Relaxed point defects in TlInB2O6 (R32)

Each is one defect in a periodic cell, named by the atoms that it adds and removes. Nearby atoms may have rearranged, and its site needn't be the most stable one. Unless it was free, the lattice is the bulk crystal's, which may come from another functional.

N in place of one O atom (B16In8NO47Tl8, charge -1), loosely relaxed in r2SCAN:
80
Lattice="-9.8093 0 0 -4.9046 -8.4951 0 -4.9046 -2.8317 10.5609" pbc="T T T"
B -4.975 -8.488 0.009
O -6.69 -5.478 0.01
O -3.841 -4.21 0.01
B -2.466 -4.21 0.025
O -1.778 -3.021 0.001
O -4.204 -1.189 0.032
O -4.283 -7.309 0.067
O -11.597 -5.396 0.055
Tl -7.324 -1.332 1.295
Tl -9.826 -5.675 1.353
Tl -4.908 -5.647 1.371
Tl -2.467 -1.406 1.393
O -8.104 -8.221 2.733
B -7.367 -7.061 2.734
O -5.996 -7.117 2.745
O -12.897 -5.837 2.734
O -8.011 -5.84 2.719
O -10.503 -3.965 2.718
O -5.629 -3.999 2.724
O -3.517 -2.893 2.735
B -9.775 -2.795 2.685
O -8.396 -2.83 2.651
B -4.894 -2.829 2.747
O -10.434 -1.582 2.706
O -12.999 -8.219 2.788
B -12.268 -7.064 2.76
O -10.888 -7.116 2.758
O -5.539 -1.625 2.782
In -14.718 -8.472 4.025
In -9.81 -8.495 4.018
In -12.237 -4.237 4.007
In -7.354 -4.228 3.984
O -11.56 -2.594 5.249
O -8.735 -9.898 5.296
B -7.357 -9.9 5.279
O -11.558 -8.722 5.305
O -6.672 -8.701 5.282
O -14.019 -6.856 5.305
O -9.105 -6.861 5.299
O -11.173 -5.669 5.267
B -9.791 -5.662 5.277
O -6.286 -5.658 5.281
B -4.905 -5.661 5.283
O -14.019 -4.469 5.267
O -9.107 -4.464 5.259
O -6.668 -2.617 5.281
O -8.729 -1.42 5.258
B -7.352 -1.416 5.278
In -9.814 -2.825 6.531
In -4.904 -2.842 6.543
In -12.228 -7.081 6.561
In -7.349 -7.093 6.573
O -15.34 -9.694 7.764
B -14.699 -8.492 7.811
O -13.321 -8.427 7.831
O -10.493 -7.352 7.847
O -15.438 -7.323 7.845
O -12.887 -5.497 7.846
O -8.008 -5.481 7.844
B -12.262 -4.268 7.79
B -7.366 -4.264 7.831
O -10.88 -4.235 7.751
O -5.994 -4.202 7.827
O -12.992 -3.115 7.758
O -8.108 -3.102 7.826
O -10.43 -9.738 7.86
B -9.775 -8.527 7.883
O -8.392 -8.488 7.92
Tl -12.286 -9.913 9.172
Tl -14.713 -5.659 9.192
Tl -9.842 -5.625 9.206
Tl -17.137 -9.976 9.254
O -14.033 -10.127 10.538
O -13.645 -7.101 10.532
B -12.268 -7.111 10.546
O -11.572 -5.939 10.55
O -14.108 -4.018 10.532
N -11.241 -2.895 10.467
B -9.833 -2.827 10.544
O -11.254 -11.32 10.553

N in place of one O atom (B16In8NO47Tl8, charge +1), relaxed in r2SCAN:
80
Lattice="-9.8093 0 0 -4.9046 -8.4951 0 -4.9046 -2.8317 10.5609" pbc="T T T"
O -9.123 -7.302 0.007
O -6.684 -5.435 0.043
B -7.367 -4.23 0.008
O -4.239 -1.189 0.006
B -4.906 -8.451 0.06
O -13.989 -7.276 0.062
O -6.279 -8.38 0.157
Tl -9.886 -5.668 1.33
Tl -4.856 -5.562 1.278
Tl -7.375 -1.393 1.337
Tl -2.481 -1.409 1.346
O -5.666 -3.976 2.598
O -13.104 -8.244 2.707
O -10.965 -7.161 2.716
B -12.338 -7.097 2.712
O -12.964 -5.856 2.693
O -8.13 -5.801 2.695
O -10.586 -3.965 2.661
O -3.537 -2.894 2.677
B -9.851 -2.804 2.692
O -8.475 -2.833 2.706
B -4.911 -2.824 2.657
O -10.502 -1.579 2.728
O -5.561 -1.61 2.695
O -8.08 -8.211 2.764
B -7.566 -6.987 2.984
O -6.259 -6.888 3.617
In -9.851 -8.533 4.014
In -12.257 -4.255 3.996
In -7.389 -4.18 3.961
In -14.689 -8.617 4.121
N -6.252 -5.9 4.769
B -14.61 -5.752 5.111
O -13.906 -6.917 5.218
O -9.114 -6.88 5.22
B -9.804 -5.676 5.245
O -11.56 -8.759 5.306
O -11.184 -5.684 5.254
O -14.041 -4.525 5.277
O -9.12 -4.478 5.267
O -11.579 -2.683 5.295
O -6.631 -2.654 5.281
B -12.269 -1.485 5.308
O -8.705 -1.488 5.332
B -7.327 -1.463 5.315
O -3.839 -1.466 5.261
O -16.453 -8.816 5.373
In -7.342 -7.095 6.499
In -12.219 -7.095 6.558
In -9.803 -2.872 6.573
In -4.884 -2.855 6.553
O -5.975 -4.26 7.748
B -14.693 -8.509 7.829
B -9.796 -8.526 7.846
O -8.421 -8.46 7.814
O -13.316 -8.439 7.85
O -10.532 -7.362 7.845
O -15.429 -7.343 7.783
O -12.883 -5.484 7.83
O -8.006 -5.491 7.762
B -12.261 -4.26 7.841
B -7.351 -4.282 7.801
O -12.999 -3.101 7.847
O -10.427 -9.753 7.887
O -15.312 -9.739 7.863
O -10.886 -4.195 7.854
O -8.077 -3.115 7.87
Tl -17.156 -9.908 9.146
Tl -14.686 -5.672 9.144
Tl -9.816 -5.642 9.139
Tl -12.268 -9.912 9.19
O -16.1 -11.304 10.544
O -16.486 -8.231 10.501
O -13.643 -7.072 10.55
O -8.707 -7.02 10.459
B -7.335 -7.022 10.475
O -11.58 -5.876 10.544
O -6.65 -5.835 10.485
O -14.061 -3.99 10.546
B -14.724 -11.316 10.557

N in place of one O atom (B16In8NO47Tl8, atomic moments summing to 0.7 μB), loosely relaxed in r2SCAN:
80
Lattice="-9.8093 0 0 -4.9046 -8.4951 0 -4.9046 -2.8317 10.5609" pbc="T T T"
B -4.937 -8.491 0.001
O -4.247 -7.304 0.018
O -11.578 -5.451 0.014
B -12.258 -4.255 0.01
O -11.556 -3.073 0.029
O -6.665 -3.045 0.002
O -9.086 -7.304 0.072
Tl -4.905 -5.661 1.381
Tl -9.816 -5.623 1.39
Tl -7.368 -1.375 1.386
Tl -2.443 -1.424 1.385
O -8.095 -8.248 2.717
B -12.269 -7.067 2.736
O -10.892 -7.148 2.696
B -7.364 -7.081 2.713
O -5.989 -7.134 2.717
O -8.004 -5.859 2.714
O -12.889 -5.838 2.722
O -10.532 -3.977 2.745
O -5.639 -4 2.72
O -8.42 -2.877 2.693
O -3.523 -2.901 2.703
B -9.796 -2.814 2.719
B -4.901 -2.835 2.721
O -10.435 -1.595 2.716
O -5.534 -1.618 2.736
O -13.011 -8.221 2.768
In -14.733 -8.483 4.026
In -9.809 -8.493 4.011
In -12.26 -4.235 4.021
In -7.361 -4.247 4.001
O -13.649 -9.906 5.276
B -7.366 -9.905 5.284
O -11.568 -8.721 5.287
O -6.681 -8.706 5.287
O -14.032 -6.856 5.291
O -9.119 -6.856 5.276
O -11.189 -5.658 5.279
B -9.808 -5.659 5.279
O -6.291 -5.659 5.277
B -4.911 -5.66 5.28
O -9.116 -4.464 5.283
O -4.22 -4.466 5.273
O -11.572 -2.601 5.279
O -6.68 -2.615 5.273
B -7.365 -1.415 5.275
O -3.841 -1.415 5.278
In -12.259 -7.084 6.535
In -7.362 -7.075 6.548
In -9.812 -2.83 6.542
In -4.92 -2.837 6.529
O -15.342 -9.706 7.819
O -10.432 -9.731 7.848
B -14.711 -8.489 7.835
B -9.796 -8.512 7.84
O -15.453 -7.326 7.84
O -10.534 -7.349 7.818
O -12.883 -5.488 7.841
O -8.001 -5.466 7.842
B -12.268 -4.258 7.826
B -7.364 -4.244 7.844
O -5.989 -4.19 7.844
O -13.017 -3.107 7.797
O -8.096 -3.076 7.839
O -13.334 -8.424 7.853
O -8.419 -8.449 7.862
O -10.891 -4.173 7.867
Tl -17.178 -9.946 9.17
Tl -12.259 -9.892 9.18
Tl -14.709 -5.657 9.181
Tl -9.825 -5.694 9.172
O -11.563 -8.252 10.539
O -13.634 -7.077 10.544
O -9.08 -4.024 10.492
N -11.194 -2.83 10.55
O -11.218 -11.321 10.554
B -12.26 -7.065 10.551
O -8.728 -7.079 10.554
O -14.066 -4.022 10.557
B -9.745 -2.833 10.556

N in place of one O atom (B16In8NO47Tl8, charge +2, atomic moments summing to 0.8 μB), loosely relaxed in r2SCAN:
80
Lattice="-9.8093 0 0 -4.9046 -8.4951 0 -4.9046 -2.8317 10.5609" pbc="T T T"
O -11.187 -8.481 0.002
B -9.812 -8.492 0.014
O -9.124 -7.308 0.032
O -6.694 -5.441 0.05
B -7.374 -4.237 0.005
O -4.239 -1.195 0.009
B -4.92 -8.456 0.073
O -13.994 -7.286 0.082
O -6.29 -8.379 0.178
Tl -4.841 -5.537 1.238
Tl -9.91 -5.653 1.295
Tl -7.377 -1.387 1.318
Tl -2.488 -1.419 1.324
O -5.672 -3.976 2.609
O -10.592 -3.946 2.631
O -13.084 -8.245 2.724
B -12.333 -7.088 2.725
O -10.956 -7.139 2.721
O -12.977 -5.855 2.722
O -8.138 -5.764 2.684
O -3.54 -2.888 2.681
B -9.879 -2.775 2.657
O -8.505 -2.785 2.669
B -4.915 -2.818 2.667
O -10.534 -1.558 2.72
O -5.566 -1.606 2.704
O -8.066 -8.189 2.783
B -7.602 -6.954 2.944
O -6.224 -6.837 3.557
In -7.444 -4.104 3.917
In -9.85 -8.524 4.011
In -12.217 -4.236 3.986
In -14.655 -8.661 4.119
N -6.107 -5.84 4.491
B -14.505 -5.77 5.053
O -9.052 -6.867 5.237
O -14.001 -4.536 5.247
O -16.458 -8.759 5.349
O -11.541 -8.763 5.32
O -13.908 -6.958 5.253
O -11.151 -5.696 5.261
B -9.772 -5.672 5.255
O -9.104 -4.464 5.252
O -6.608 -2.662 5.264
O -11.553 -2.641 5.275
B -12.261 -1.455 5.3
O -8.681 -1.509 5.34
B -7.302 -1.469 5.323
O -3.83 -1.441 5.284
In -12.201 -7.112 6.587
In -9.802 -2.874 6.591
In -4.878 -2.861 6.558
In -7.449 -7.231 6.652
O -15.443 -7.341 7.747
O -8.026 -5.512 7.74
O -5.978 -4.299 7.695
B -14.711 -8.514 7.818
O -12.886 -5.497 7.815
B -12.266 -4.274 7.827
B -7.352 -4.307 7.773
O -10.89 -4.204 7.849
O -13.001 -3.114 7.834
O -10.493 -9.797 7.898
O -15.343 -9.738 7.851
B -9.853 -8.582 7.901
O -8.476 -8.555 7.909
O -13.337 -8.449 7.856
O -10.536 -7.392 7.87
O -8.078 -3.142 7.869
Tl -14.68 -5.668 9.136
Tl -17.156 -9.966 9.184
Tl -12.297 -9.931 9.211
Tl -9.837 -5.638 9.151
O -8.706 -6.997 10.447
O -16.5 -8.232 10.478
O -13.651 -7.073 10.537
B -7.333 -7.016 10.452
O -11.585 -5.882 10.548
O -6.645 -5.833 10.457
O -14.069 -3.991 10.542
